Relaxed structures from a DFT study of an S vacancy near the interface of amorphous HfO2 on monolayer WS2

They can include metastable forms and reference structures, such as a clean host or a free molecule. Learned potentials proposed many of the starting structures, and made any amorphous part.

A periodic cell (H8Hf46O96S31W16, charge -2), relaxed in HSE06+D3(BJ):
197
Lattice="12.6808 0 0 0 10.9819 0 0 0 19.6542" pbc="T T T"
S 1.417 1.391 1.53
S 4.539 1.369 1.522
S 7.726 1.376 1.486
S 10.948 1.395 1.516
S 6.137 4.119 1.517
S 9.367 4.122 1.492
S 12.58 4.235 1.549
S 7.729 6.878 1.486
S 10.974 6.913 1.46
S 6.117 9.606 1.537
S 9.327 9.639 1.508
S 12.504 9.559 1.472
S 2.977 4.199 1.588
S 4.463 6.853 1.579
S 2.924 9.523 1.551
W 9.325 0.484 3.039
W 7.754 3.215 3.029
W 9.342 5.968 3.019
W 7.73 8.702 3.045
W 10.913 8.707 3.043
W 2.968 0.437 3.079
W 12.512 0.443 3.055
W 6.145 0.461 3.06
W 1.44 3.221 3.109
W 4.576 3.196 3.092
W 10.948 3.242 3.058
W 6.16 5.955 3.066
W 12.545 6.124 3.076
W 1.294 8.563 3.067
W 4.563 8.665 3.103
W 3.004 5.944 3.229
S 1.389 1.353 4.611
S 4.566 1.35 4.624
S 7.739 1.396 4.588
S 10.91 1.39 4.596
S 6.191 4.117 4.601
S 9.341 4.142 4.575
S 12.513 4.197 4.601
S 7.765 6.868 4.584
S 10.9 6.868 4.589
S 2.928 9.566 4.608
S 6.16 9.615 4.624
S 9.318 9.616 4.565
S 12.518 9.593 4.593
S 3.024 4.079 4.694
S 1.418 6.856 4.718
S 4.633 6.864 4.676
H 8.984 10.122 6.655
H 11.382 7.451 6.783
H 8.923 3.413 7.136
O 2.458 2.063 7.285
O 11.861 10.678 7.306
O 11.994 2.591 7.412
H 6.258 5.454 7.413
O 12.13 7.531 7.387
O 9.105 10.761 7.365
Hf 10.67 1.201 7.503
O 6.686 6.303 7.587
O 1.55 4.771 7.66
O 3.604 6.616 7.69
O 5.29 3.887 7.831
O 8.865 2.842 7.915
O 4.263 9.801 7.864
O 1.866 9.785 8.003
Hf 3.054 0.528 8.339
O 5.13 1.101 8.29
Hf 3.55 4.725 8.294
Hf 0.996 2.867 8.37
O 10.965 5.013 8.377
Hf 12.614 9.296 8.421
O 7.516 8.98 8.52
Hf 0.058 5.838 8.578
Hf 6.551 2.606 8.672
Hf 3.209 8.228 8.656
Hf 5.937 10.223 8.864
O 1.254 7.52 9.103
O 7.454 0.68 9.27
O 1.018 1.127 9.335
Hf 7.157 7.049 9.284
O 10.389 0.752 9.425
O 10.668 8.855 9.443
Hf 9.063 10.065 9.408
O 9.061 6.435 9.463
O 2.929 3.224 9.63
O 7.44 4.399 9.6
Hf 9.567 4.41 9.627
O 5.255 8.082 9.603
O 0.527 4.27 9.925
O 3.672 5.549 10.199
O 3.134 0.19 10.349
O 0.409 9.712 10.386
O 5.921 2.543 10.547
O 12.152 6.555 10.47
O 11.064 3.206 10.616
O 3.023 8.297 10.783
O 5.754 10.567 10.8
O 8.413 8.544 10.882
O 8.515 2.647 11.041
Hf 10.176 7.36 10.959
O 6.452 6.223 11.116
Hf 1.142 0.532 11.217
Hf 0.841 7.948 11.203
Hf 10.267 1.567 11.323
Hf 4.579 6.978 11.321
O 8.839 10.929 11.328
Hf 7.068 1.069 11.446
O 10.22 5.352 11.402
Hf 2.917 4.009 11.484
Hf 6.81 4.16 11.586
Hf 12.159 4.686 11.653
Hf 4.006 10.196 11.88
O 1.476 5.435 11.996
O 1.767 2.309 12.131
O 12.005 0.775 12.206
O 11.604 8.262 12.152
O 4.856 4.244 12.319
O 5.187 8.604 12.516
O 2.048 10.249 12.517
Hf 8.235 9.302 12.788
O 9.251 7.406 13.02
O 4.527 0.632 13.071
O 6.837 2.435 13.066
O 8.161 4.686 13.064
O 1.494 7.893 13.058
O 3.736 6.546 13.167
O 7.108 10.881 13.201
O 9.781 1.71 13.31
O 12.288 3.607 13.392
O 9.927 9.841 13.539
O 2.755 4.045 13.714
O 12.169 6.174 13.695
Hf 1.76 6.087 14.019
Hf 11.026 7.961 14.085
Hf 11.152 0.381 14.152
Hf 1.3 2.616 14.17
O 6.002 5.972 14.214
Hf 8.514 3.031 14.312
Hf 8.035 6.299 14.43
Hf 5.003 7.759 14.364
O 7.161 8.322 14.416
Hf 1.582 9.461 14.411
Hf 5.882 0.906 14.475
Hf 4.613 4.498 14.478
O 12.229 9.608 14.545
O 1.682 0.554 14.689
O 3.533 9.103 14.867
O 4.762 2.517 15.15
Hf 11.547 4.801 15.207
O 9.983 6.196 15.164
O 12.414 1.776 15.357
O 0.922 4.579 15.358
O 1.312 7.551 15.402
O 10.169 3.29 15.467
O 7.793 4.549 15.537
O 3.414 5.862 15.501
O 7.505 1.804 15.566
O 5.686 10.305 15.683
O 10.165 0.548 15.822
O 9.934 8.716 15.894
O 2.232 2.607 16.13
O 5.22 7.817 16.389
O 11.965 6.531 16.482
O 7.829 6.948 16.499
O 5.264 4.532 16.592
Hf 7.042 8.902 16.638
Hf 1.262 0.736 16.735
O 1.622 9.687 16.66
Hf 3.873 9.522 16.877
Hf 11.202 2.096 17.057
Hf 4.207 2.475 17.114
Hf 10.156 7.132 17.149
O 11.806 4.082 17.175
O 8.057 10.532 17.162
O 3.319 0.548 17.304
Hf 1.2 3.998 17.333
Hf 0.808 7.738 17.281
O 12.049 0.141 17.412
Hf 7.187 5.083 17.367
Hf 10.24 10.197 17.377
Hf 7.719 1.558 17.544
Hf 3.78 6.001 17.486
O 3.029 7.924 17.803
O 5.773 1.597 17.918
O 1.611 5.937 17.885
O 11.591 8.488 17.935
O 0.523 2.219 18.018
O 3.225 4.014 18.047
O 7.815 3.441 18.138
O 9.723 1.273 18.193
O 9.141 5.672 18.24
O 5.616 9.451 18.159
O 8.946 8.535 18.271
O 5.64 6.046 18.534
H 5.796 10.265 18.64
H 9.495 4.957 18.775
H 8.851 8.422 19.221
H 5.718 6.527 19.365

A periodic cell (H8Hf46O96S31W16, charge -3, net moment 1 μB), relaxed in HSE06+D3(BJ):
197
Lattice="12.6808 0 0 0 10.9819 0 0 0 19.6542" pbc="T T T"
S 1.429 1.478 1.524
S 4.558 1.485 1.507
S 7.752 1.471 1.465
S 10.97 1.47 1.511
S 6.154 4.212 1.503
S 9.38 4.202 1.499
S 12.558 4.282 1.536
S 11.012 6.932 1.462
S 4.516 6.993 1.514
S 7.762 6.97 1.465
S 3 9.648 1.5
S 12.589 9.635 1.477
S 6.159 9.729 1.522
S 9.388 9.711 1.488
S 2.972 4.329 1.588
W 6.174 0.578 3.045
W 9.344 0.564 3.022
W 7.766 3.303 3.022
W 6.177 6.062 3.037
W 9.351 6.053 3.021
W 10.97 8.742 3.019
W 7.767 8.801 3.019
W 3.001 0.537 3.06
W 12.537 0.518 3.05
W 1.414 3.316 3.093
W 4.582 3.311 3.072
W 10.952 3.302 3.069
W 12.493 6.071 3.133
W 1.451 8.685 3.057
W 4.611 8.774 3.081
W 3.041 6.15 3.161
S 9.372 9.683 4.527
S 1.411 1.443 4.593
S 10.921 1.439 4.6
S 4.584 1.469 4.606
S 7.765 1.487 4.58
S 3.017 4.232 4.646
S 6.194 4.224 4.579
S 9.339 4.221 4.581
S 12.512 4.21 4.638
S 7.771 6.971 4.565
S 10.881 6.96 4.604
S 3 9.686 4.61
S 6.206 9.724 4.601
S 12.55 9.653 4.568
S 1.407 6.944 4.678
S 4.66 6.971 4.652
H 8.991 10.098 6.636
H 11.451 7.425 6.713
H 8.897 3.386 7.132
O 2.464 2.043 7.309
O 11.86 10.661 7.331
H 6.259 5.434 7.383
O 12.136 7.501 7.394
O 9.1 10.72 7.366
Hf 10.659 1.177 7.479
O 11.982 2.567 7.451
O 6.684 6.274 7.594
O 1.54 4.74 7.673
O 3.608 6.579 7.696
O 5.288 3.85 7.838
O 8.847 2.823 7.919
O 4.258 9.765 7.879
O 1.862 9.749 8.017
Hf 3.049 0.494 8.344
O 5.125 1.067 8.3
Hf 3.544 4.688 8.282
Hf 0.993 2.837 8.386
O 10.959 4.981 8.392
Hf 12.61 9.264 8.421
O 7.51 8.946 8.532
Hf 0.051 5.81 8.578
Hf 6.547 2.574 8.675
Hf 3.205 8.189 8.662
Hf 5.933 10.191 8.869
O 1.255 7.48 9.119
O 7.448 0.647 9.274
O 1.02 1.093 9.345
Hf 7.151 7.015 9.29
O 10.365 0.736 9.416
Hf 9.059 10.038 9.405
O 9.054 6.403 9.472
O 10.664 8.829 9.454
O 2.928 3.196 9.639
O 7.431 4.368 9.611
Hf 9.559 4.378 9.632
O 5.25 8.045 9.611
O 0.527 4.239 9.942
O 3.662 5.522 10.196
O 3.133 0.159 10.357
O 0.408 9.677 10.393
O 12.14 6.526 10.472
O 5.918 2.508 10.554
O 11.056 3.177 10.627
O 3.019 8.268 10.792
O 5.753 10.533 10.808
O 8.408 8.512 10.891
O 8.507 2.612 11.048
Hf 10.169 7.332 10.966
O 6.447 6.189 11.125
Hf 1.139 0.498 11.226
Hf 0.836 7.911 11.211
Hf 10.26 1.533 11.321
Hf 4.573 6.941 11.325
O 8.832 10.896 11.333
O 10.211 5.323 11.41
Hf 7.062 1.036 11.455
Hf 2.899 3.989 11.483
Hf 6.801 4.125 11.594
Hf 12.148 4.66 11.658
Hf 4.002 10.16 11.885
O 1.464 5.422 12.002
O 1.759 2.279 12.137
O 11.998 0.743 12.206
O 11.599 8.228 12.162
O 4.842 4.213 12.318
O 5.182 8.57 12.52
O 2.047 10.221 12.528
Hf 8.227 9.268 12.797
O 9.244 7.373 13.029
O 4.529 0.587 13.085
O 6.828 2.401 13.076
O 8.155 4.649 13.07
O 1.488 7.869 13.068
O 3.724 6.516 13.168
O 7.105 10.849 13.217
O 9.773 1.677 13.312
O 12.281 3.581 13.397
O 9.921 9.808 13.545
O 2.74 4.02 13.717
O 12.162 6.147 13.704
Hf 1.75 6.062 14.029
Hf 11.017 7.931 14.098
Hf 11.144 0.351 14.159
Hf 1.289 2.588 14.177
O 5.993 5.935 14.208
Hf 8.503 2.993 14.325
Hf 8.025 6.264 14.434
Hf 4.992 7.723 14.368
O 7.151 8.285 14.418
Hf 1.581 9.433 14.425
Hf 5.877 0.868 14.496
Hf 4.601 4.465 14.48
O 12.223 9.578 14.551
O 1.671 0.527 14.696
O 3.532 9.08 14.882
O 4.748 2.483 15.146
Hf 11.537 4.772 15.214
O 9.973 6.161 15.171
O 12.402 1.75 15.358
O 0.912 4.554 15.366
O 1.306 7.525 15.413
O 10.161 3.259 15.468
O 7.779 4.514 15.538
O 3.408 5.835 15.501
O 7.496 1.768 15.583
O 5.68 10.28 15.724
O 10.16 0.514 15.826
O 9.919 8.68 15.901
O 2.215 2.582 16.134
O 5.215 7.778 16.376
O 11.955 6.51 16.484
O 7.822 6.904 16.498
O 5.252 4.496 16.588
Hf 1.253 0.709 16.744
Hf 7.046 8.855 16.664
O 1.618 9.66 16.669
Hf 3.881 9.498 16.899
Hf 11.189 2.065 17.064
Hf 4.193 2.456 17.116
O 11.793 4.056 17.177
Hf 10.146 7.101 17.161
O 8.057 10.498 17.151
O 3.311 0.522 17.303
Hf 1.185 3.974 17.344
Hf 0.799 7.715 17.294
O 12.041 0.111 17.408
Hf 7.181 5.043 17.376
Hf 10.228 10.169 17.393
Hf 3.773 5.975 17.49
Hf 7.696 1.512 17.572
O 3.021 7.894 17.799
O 5.755 1.605 17.919
O 1.597 5.914 17.883
O 11.572 8.463 17.938
O 0.505 2.191 18.017
O 3.209 3.993 18.044
O 7.833 3.401 18.121
O 9.716 1.227 18.195
O 9.122 5.648 18.246
O 5.627 9.321 18.179
O 8.911 8.502 18.269
O 5.633 6.012 18.524
H 9.465 4.979 18.848
H 5.812 9.868 18.952
H 8.796 8.366 19.216
H 5.695 6.506 19.353

A periodic cell (H8Hf46O96S31W16, charge +1, net moment 1 μB), relaxed in HSE06+D3(BJ):
197
Lattice="12.6808 0 0 0 10.9819 0 0 0 19.6542" pbc="T T T"
S 1.349 1.287 1.549
S 4.484 1.269 1.543
S 7.671 1.263 1.511
S 10.881 1.273 1.537
S 6.072 4.024 1.515
S 9.287 4.016 1.507
S 7.673 6.771 1.514
S 10.951 6.76 1.533
S 12.501 9.442 1.541
S 2.88 4.085 1.588
S 12.503 4.082 1.553
S 4.41 6.772 1.589
S 2.899 9.448 1.574
S 6.067 9.493 1.564
S 9.295 9.508 1.556
W 7.678 3.11 3.04
W 9.28 5.852 3.042
W 12.456 0.339 3.079
W 2.911 0.35 3.101
W 6.085 0.356 3.08
W 9.268 0.369 3.064
W 1.341 3.122 3.123
W 4.502 3.112 3.085
W 10.874 3.125 3.066
W 6.085 5.849 3.069
W 12.515 5.884 3.129
W 1.349 8.51 3.134
W 4.484 8.579 3.128
W 7.677 8.586 3.075
W 10.904 8.573 3.076
W 2.866 5.878 3.164
S 1.325 1.262 4.638
S 4.507 1.277 4.632
S 7.68 1.29 4.605
S 10.85 1.284 4.605
S 6.111 4.02 4.605
S 9.266 4.029 4.589
S 12.427 4.055 4.65
S 10.861 6.736 4.615
S 7.693 6.752 4.603
S 6.106 9.509 4.644
S 9.286 9.495 4.585
S 12.474 9.49 4.633
S 2.945 4.031 4.675
S 4.515 6.736 4.667
S 1.342 6.761 4.74
S 2.894 9.497 4.667
H 9.055 10.119 6.709
H 11.156 7.457 7.11
O 2.446 2.05 7.211
H 9.016 3.44 7.168
O 12.036 2.591 7.318
O 11.854 10.673 7.255
O 12.073 7.545 7.379
O 9.119 10.824 7.355
H 6.279 5.473 7.465
Hf 10.702 1.218 7.585
O 1.573 4.798 7.617
O 6.71 6.338 7.554
O 3.603 6.662 7.643
O 5.3 3.927 7.802
O 4.277 9.835 7.83
O 8.934 2.837 7.919
O 1.874 9.814 7.959
Hf 3.062 0.556 8.331
O 5.14 1.133 8.266
Hf 1.016 2.891 8.337
Hf 3.572 4.774 8.307
O 10.978 5.036 8.345
Hf 12.621 9.318 8.422
O 7.533 9.019 8.499
Hf 0.076 5.855 8.584
Hf 3.221 8.264 8.644
Hf 6.555 2.633 8.682
Hf 5.946 10.255 8.863
O 1.257 7.561 9.06
O 7.468 0.716 9.264
O 1.023 1.157 9.307
Hf 7.176 7.087 9.274
O 10.671 8.873 9.417
Hf 9.068 10.089 9.431
O 10.452 0.738 9.47
O 9.077 6.465 9.45
O 2.936 3.244 9.587
O 7.461 4.416 9.576
Hf 9.587 4.44 9.626
O 5.267 8.119 9.582
O 0.533 4.29 9.89
O 3.692 5.573 10.188
O 3.138 0.21 10.333
O 0.418 9.743 10.368
O 5.923 2.579 10.545
O 12.176 6.579 10.465
O 11.081 3.225 10.601
O 3.03 8.316 10.764
O 5.763 10.605 10.793
O 8.427 8.574 10.871
O 8.527 2.68 11.048
Hf 10.193 7.383 10.957
O 6.465 6.253 11.092
Hf 1.147 0.563 11.204
Hf 0.857 7.98 11.193
Hf 4.592 7.014 11.314
O 8.848 10.963 11.333
Hf 10.28 1.605 11.351
O 10.241 5.376 11.391
Hf 7.075 1.103 11.45
Hf 2.942 4.016 11.475
Hf 6.83 4.196 11.58
Hf 12.182 4.703 11.647
Hf 4.018 10.236 11.879
O 1.504 5.437 11.977
O 1.783 2.336 12.112
O 11.619 8.296 12.14
O 12.024 0.805 12.22
O 4.877 4.281 12.315
O 5.196 8.637 12.504
O 2.054 10.279 12.502
Hf 8.257 9.34 12.784
O 9.267 7.44 13.012
O 1.507 7.916 13.043
O 4.54 0.683 13.056
O 6.85 2.473 13.066
O 8.174 4.725 13.065
O 3.757 6.576 13.165
O 7.118 10.911 13.198
O 9.799 1.74 13.327
O 12.302 3.623 13.385
O 9.949 9.873 13.546
O 2.781 4.061 13.701
O 12.188 6.193 13.67
Hf 1.782 6.107 13.999
Hf 11.052 7.988 14.072
Hf 11.177 0.405 14.16
Hf 1.323 2.638 14.161
O 6.019 6.003 14.23
Hf 8.535 3.07 14.307
Hf 8.053 6.335 14.425
Hf 5.02 7.792 14.352
O 7.179 8.364 14.412
Hf 1.604 9.488 14.397
Hf 5.895 0.95 14.46
Hf 4.634 4.52 14.465
O 12.25 9.63 14.558
O 1.705 0.582 14.691
O 3.56 9.147 14.855
O 4.792 2.559 15.168
Hf 11.568 4.83 15.188
O 9.999 6.23 15.156
O 0.94 4.6 15.341
O 12.444 1.805 15.372
O 1.364 7.574 15.388
O 10.187 3.325 15.478
O 7.821 4.587 15.548
O 3.429 5.864 15.501
O 7.52 1.845 15.56
O 5.709 10.36 15.69
O 10.187 0.59 15.838
O 9.95 8.76 15.904
O 2.267 2.636 16.134
O 11.989 6.581 16.442
O 5.241 7.862 16.384
O 7.846 6.998 16.509
O 5.286 4.562 16.642
Hf 7.064 8.963 16.595
Hf 1.285 0.766 16.735
O 1.649 9.714 16.659
Hf 3.89 9.552 16.863
Hf 11.226 2.136 17.055
Hf 4.234 2.502 17.127
Hf 10.18 7.162 17.13
O 11.831 4.126 17.18
O 8.08 10.574 17.202
O 3.34 0.578 17.331
Hf 1.225 4.028 17.311
Hf 0.832 7.765 17.256
O 12.07 0.177 17.444
Hf 7.195 5.131 17.355
Hf 10.264 10.229 17.369
Hf 7.748 1.613 17.524
Hf 3.798 6.026 17.47
O 3.066 7.956 17.828
O 1.63 5.965 17.892
O 5.804 1.619 17.959
O 0.556 2.261 18.039
O 11.625 8.498 17.963
O 3.248 4.038 18.086
O 9.741 1.341 18.22
O 7.807 3.496 18.18
O 5.646 9.511 18.168
O 9.176 5.712 18.264
O 8.996 8.565 18.291
H 5.827 10.404 18.49
H 9.551 4.896 18.602
O 5.661 6.168 18.563
H 5.82 7.028 18.959
H 8.909 8.424 19.233

A periodic cell (H16Hf92O192S63W32), relaxed in HSE06+D3(BJ):
395
Lattice="12.6809 10.9819 0 -12.6808 10.9819 0 0 0 19.6542" pbc="T T T"
S -3.407 4.043 1.521
S -5.004 6.794 1.513
S -1.745 6.781 1.541
S 7.631 6.795 1.512
S -6.603 9.545 1.548
S -0.199 9.463 1.54
S -9.761 9.562 1.533
S 9.242 9.558 1.54
S -8.209 12.304 1.544
S -5.024 12.276 1.516
S -1.826 12.265 1.539
S 1.327 12.262 1.529
S 4.471 12.264 1.534
S 7.648 12.278 1.516
S 10.854 12.308 1.548
S -6.629 15.032 1.522
S -3.424 15.015 1.513
S -0.248 15.016 1.514
S 2.904 15.019 1.542
S 6.067 15.025 1.516
S -1.844 17.769 1.495
S 1.334 17.777 1.516
S 4.48 17.79 1.548
S -0.244 20.543 1.507
S 1.327 1.337 1.56
S -0.199 4.112 1.569
S 2.858 4.116 1.596
S 4.383 6.799 1.588
S -3.398 9.533 1.554
S 2.878 9.468 1.565
S 6.039 9.523 1.561
W -3.443 16.86 3.044
W -1.83 19.602 3.044
W -0.254 0.389 3.089
W -1.829 3.161 3.093
W 1.322 3.159 3.142
W -6.596 5.878 3.066
W -3.413 5.877 3.058
W -0.18 5.913 3.146
W 6.056 5.876 3.077
W 1.333 8.535 3.138
W -8.187 8.632 3.093
W -5.015 8.614 3.074
W -1.795 8.596 3.083
W 4.463 8.609 3.129
W 7.645 8.614 3.074
W -0.242 11.337 3.083
W 2.892 11.35 3.095
W -9.778 11.382 3.103
W -6.609 11.377 3.084
W -3.432 11.371 3.074
W 6.064 11.364 3.085
W 9.24 11.386 3.072
W -8.196 14.131 3.099
W -5.023 14.116 3.055
W -1.836 14.114 3.071
W 1.322 14.099 3.087
W 4.491 14.104 3.081
W 7.662 14.117 3.056
W -0.256 16.857 3.055
W 2.907 16.857 3.083
W 1.329 19.607 3.064
W 2.843 5.91 3.175
S -3.44 4.059 4.615
S -5.004 6.785 4.613
S -1.837 6.766 4.631
S 7.662 6.785 4.612
S -9.78 9.533 4.637
S -6.592 9.541 4.64
S -3.416 9.514 4.593
S -0.221 9.511 4.638
S 9.257 9.519 4.58
S -8.186 12.294 4.647
S -5.021 12.297 4.62
S -1.849 12.278 4.619
S 1.309 12.267 4.633
S 4.483 12.278 4.638
S 7.651 12.297 4.62
S 10.819 12.294 4.627
S -6.59 15.034 4.622
S -3.435 15.037 4.604
S -0.259 15.042 4.619
S 2.914 15.025 4.636
S 6.085 15.031 4.614
S -1.858 17.769 4.585
S 1.321 17.775 4.619
S 4.504 17.769 4.628
S -0.254 20.501 4.603
S 1.308 1.292 4.655
S -0.27 4.089 4.675
S 2.93 4.069 4.693
S 4.49 6.769 4.675
S 2.875 9.526 4.671
S 6.081 9.536 4.651
S 1.327 6.795 4.753
H -3.651 10.109 6.695
H 9.038 10.1 6.692
H -1.455 7.44 7.019
H -1.424 18.422 6.97
H -3.679 3.409 7.157
O -10.21 13.03 7.244
O 2.468 13.019 7.236
H -3.682 14.395 7.158
O -0.806 10.663 7.279
O 11.876 10.66 7.273
O -0.641 13.559 7.349
O -0.64 2.573 7.352
O -0.573 7.526 7.389
O -3.548 10.788 7.365
O 9.134 10.78 7.363
O -0.554 18.506 7.369
H 6.281 5.442 7.465
H 6.286 16.426 7.461
O 1.581 4.775 7.637
O -5.969 6.307 7.573
O 6.709 6.305 7.574
Hf -1.974 12.182 7.563
Hf 10.707 12.177 7.56
O 1.584 15.756 7.63
O 3.616 6.629 7.668
O 3.619 17.616 7.661
O -8.391 9.812 7.841
O 4.289 9.806 7.842
O -7.369 14.88 7.821
O 5.314 14.88 7.817
O -3.752 13.806 7.923
O 8.93 13.801 7.92
O -10.791 9.791 7.975
O 1.889 9.789 7.977
Hf 3.58 4.74 8.312
Hf -9.604 11.517 8.337
Hf 3.077 11.513 8.335
O -7.526 12.09 8.279
O 5.155 12.087 8.273
Hf 1.028 13.849 8.346
Hf 3.582 15.728 8.306
Hf 1.024 2.868 8.354
O -1.689 5.014 8.355
Hf -0.045 9.298 8.426
O -1.69 15.998 8.354
Hf -0.044 20.277 8.421
O -5.136 8.992 8.505
O 7.544 8.987 8.507
Hf 0.088 5.834 8.588
Hf -9.447 8.241 8.648
Hf 0.088 16.815 8.582
Hf 3.234 8.237 8.653
Hf -6.11 13.589 8.684
Hf 6.572 13.588 8.677
Hf -6.721 10.228 8.866
Hf 5.961 10.226 8.863
O 1.273 7.534 9.078
O 1.273 18.514 9.075
O 1.041 1.131 9.319
Hf -5.492 7.061 9.279
Hf 7.186 7.056 9.281
O -5.2 11.67 9.27
O 7.482 11.666 9.266
O 1.04 12.114 9.317
O -1.994 8.851 9.429
Hf -3.597 10.066 9.426
Hf 9.085 10.061 9.423
O -1.991 19.829 9.424
O -3.591 6.439 9.454
O -2.233 11.709 9.459
O 10.449 11.705 9.456
O -3.592 17.42 9.454
O 2.949 3.22 9.61
Hf -3.081 4.413 9.626
O -7.399 8.096 9.588
O 5.28 8.09 9.592
O 2.951 14.204 9.601
O -5.209 15.377 9.588
Hf -3.082 15.397 9.624
O 7.475 15.373 9.583
O 0.545 4.268 9.904
O 0.547 15.249 9.899
O 3.705 5.546 10.199
O 3.704 16.531 10.193
O -9.524 11.17 10.341
O 3.154 11.169 10.339
O 0.43 9.72 10.376
O 0.433 20.7 10.374
O -0.492 6.556 10.473
O 5.942 13.53 10.543
O -0.494 17.536 10.466
O -1.587 3.202 10.607
O -6.741 13.533 10.55
O -1.589 14.184 10.603
O 3.045 8.293 10.774
O -6.902 10.575 10.799
O 5.776 10.576 10.795
O 3.045 19.278 10.769
O -4.242 8.547 10.875
O 8.442 8.545 10.875
Hf -2.476 7.359 10.958
O -4.141 13.634 11.049
O 8.542 13.632 11.045
Hf -2.474 18.339 10.957
O -6.203 6.226 11.097
O 6.479 6.227 11.104
Hf 0.869 7.958 11.198
Hf -11.516 11.518 11.21
Hf 1.164 11.52 11.208
Hf 0.869 18.936 11.195
Hf 4.606 6.985 11.319
O -3.818 10.935 11.334
O 8.865 10.932 11.331
Hf -2.388 12.559 11.344
Hf 10.295 12.556 11.341
Hf 4.607 17.972 11.312
O -2.428 5.351 11.393
Hf 7.093 12.055 11.446
O -2.429 16.332 11.393
Hf 2.957 3.993 11.486
Hf -5.591 12.057 11.453
Hf 2.955 14.978 11.477
Hf -5.837 15.149 11.585
Hf 6.843 15.147 11.579
Hf -0.489 15.661 11.647
Hf -0.488 4.68 11.653
Hf -8.647 10.207 11.883
Hf 4.032 10.205 11.879
O 1.515 5.412 11.989
O 1.512 16.398 11.983
O 1.799 2.307 12.123
O -1.049 8.27 12.145
O 1.797 13.291 12.117
O -1.048 19.25 12.143
O -0.643 0.778 12.215
O -0.645 11.762 12.216
O 4.893 4.251 12.324
O 4.891 15.226 12.315
O -7.47 8.609 12.51
O 5.213 8.61 12.509
O 2.067 10.247 12.504
O -10.61 10.251 12.508
Hf -4.413 9.31 12.786
Hf 8.271 9.309 12.785
O -3.401 7.41 13.013
O 1.521 7.887 13.049
O -3.399 18.392 13.015
O 1.523 18.872 13.046
O -4.49 4.693 13.06
O -8.125 11.634 13.062
O 4.55 11.629 13.062
O -5.815 13.425 13.07
O 6.865 13.423 13.064
O -4.491 15.678 13.067
O 3.77 6.55 13.17
O -5.547 10.883 13.203
O 7.132 10.881 13.195
O 3.768 17.528 13.155
O -2.869 12.694 13.323
O 9.813 12.692 13.32
O -0.365 3.597 13.39
O -0.366 14.581 13.385
O -2.721 9.844 13.544
O 9.961 9.845 13.544
O 2.795 4.035 13.711
O -0.482 6.166 13.676
O 2.794 15.018 13.704
O -0.48 17.151 13.678
Hf 1.795 6.08 14.008
Hf 1.795 17.064 14.002
Hf -1.62 7.959 14.076
Hf -1.618 18.942 14.075
Hf 1.335 2.611 14.166
O -6.647 5.971 14.217
O 6.033 5.977 14.231
Hf -1.492 11.359 14.155
Hf 11.19 11.36 14.155
Hf 1.333 13.593 14.16
Hf -4.133 14.021 14.31
Hf 8.548 14.019 14.303
Hf -4.614 6.304 14.422
Hf -7.652 7.755 14.354
Hf 5.035 7.765 14.356
O -5.491 8.33 14.412
O 7.194 8.332 14.415
Hf 1.614 9.458 14.4
Hf -4.613 17.288 14.429
Hf 1.617 20.442 14.402
Hf 4.649 4.494 14.476
Hf -6.771 11.899 14.468
Hf 5.91 11.896 14.461
Hf 4.65 15.47 14.464
O -0.42 9.602 14.555
O -0.417 20.587 14.552
O -10.962 11.535 14.692
O 1.713 11.533 14.687
O -9.11 9.112 14.857
O 3.567 9.111 14.858
Hf -1.102 4.8 15.194
O -2.668 6.199 15.156
O -7.878 13.509 15.168
O 4.803 13.505 15.159
Hf -1.1 15.783 15.194
O -2.666 17.182 15.16
O 0.952 4.573 15.347
O 0.955 15.554 15.34
O -0.226 1.775 15.367
O 1.365 7.546 15.393
O -0.228 12.759 15.365
O 1.366 18.529 15.39
O -2.481 3.293 15.474
O -4.849 4.554 15.536
O 3.441 5.841 15.506
O -2.48 14.278 15.476
O -4.851 15.539 15.545
O 3.453 16.834 15.489
O -5.146 12.796 15.563
O 7.536 12.792 15.557
O -6.962 10.323 15.689
O 5.719 10.318 15.68
O -2.483 11.539 15.83
O 10.201 11.538 15.831
O -2.719 8.726 15.899
O 9.974 8.724 15.899
O 2.276 2.608 16.134
O 2.277 13.586 16.125
O -7.428 7.825 16.383
O 5.25 7.827 16.388
O -0.683 6.545 16.454
O -4.819 6.96 16.503
O 7.861 6.965 16.508
O -0.677 17.523 16.458
Hf -5.604 8.922 16.604
Hf 7.073 8.924 16.607
O -7.383 15.515 16.631
O 5.301 15.512 16.618
O -11.019 9.684 16.659
O 1.657 9.684 16.659
Hf -11.382 11.718 16.736
Hf 1.296 11.717 16.732
Hf -8.777 9.522 16.866
Hf 3.9 9.521 16.867
Hf -1.443 2.102 17.055
Hf -2.492 7.133 17.135
Hf -1.443 13.085 17.054
Hf -8.436 13.456 17.127
Hf 4.247 13.451 17.117
Hf -2.484 18.114 17.138
O -0.839 4.091 17.178
O -4.591 10.54 17.185
O 8.093 10.537 17.182
O -0.834 15.072 17.176
Hf 1.236 3.999 17.318
Hf 0.841 7.736 17.264
O -9.328 11.53 17.323
O 3.351 11.529 17.319
Hf 1.242 14.976 17.309
Hf 0.849 18.716 17.263
Hf -5.464 5.091 17.351
Hf -2.408 10.2 17.367
Hf 10.279 10.198 17.368
O -0.6 11.128 17.431
O 12.085 11.127 17.432
Hf -5.468 16.078 17.359
Hf 3.81 6 17.478
Hf -4.924 12.558 17.53
Hf 7.761 12.554 17.523
Hf 3.818 16.981 17.463
O 3.071 7.926 17.823
O 3.076 18.907 17.821
O 1.64 5.937 17.892
O -6.868 12.572 17.948
O 5.816 12.566 17.94
O 1.655 16.912 17.868
O 0.564 2.228 18.032
O -1.05 8.474 17.953
O 0.569 13.207 18.029
O -1.041 19.454 17.955
O 3.258 4.012 18.077
O 3.265 14.991 18.062
O -7.024 9.47 18.162
O 5.653 9.486 18.16
O -2.927 12.28 18.207
O 9.756 12.276 18.208
O -4.853 14.44 18.166
O 7.833 14.436 18.159
O -3.498 5.677 18.253
O -3.683 8.537 18.282
O 9.01 8.537 18.286
O -3.497 16.659 18.251
O -6.998 6.102 18.538
H -6.841 10.345 18.523
H 5.829 10.37 18.506
O 5.672 6.104 18.555
H -3.127 4.889 18.655
H -3.127 15.871 18.656
H -6.836 6.883 19.072
H 5.837 6.878 19.098
H -3.779 8.428 19.229
H 8.919 8.428 19.233
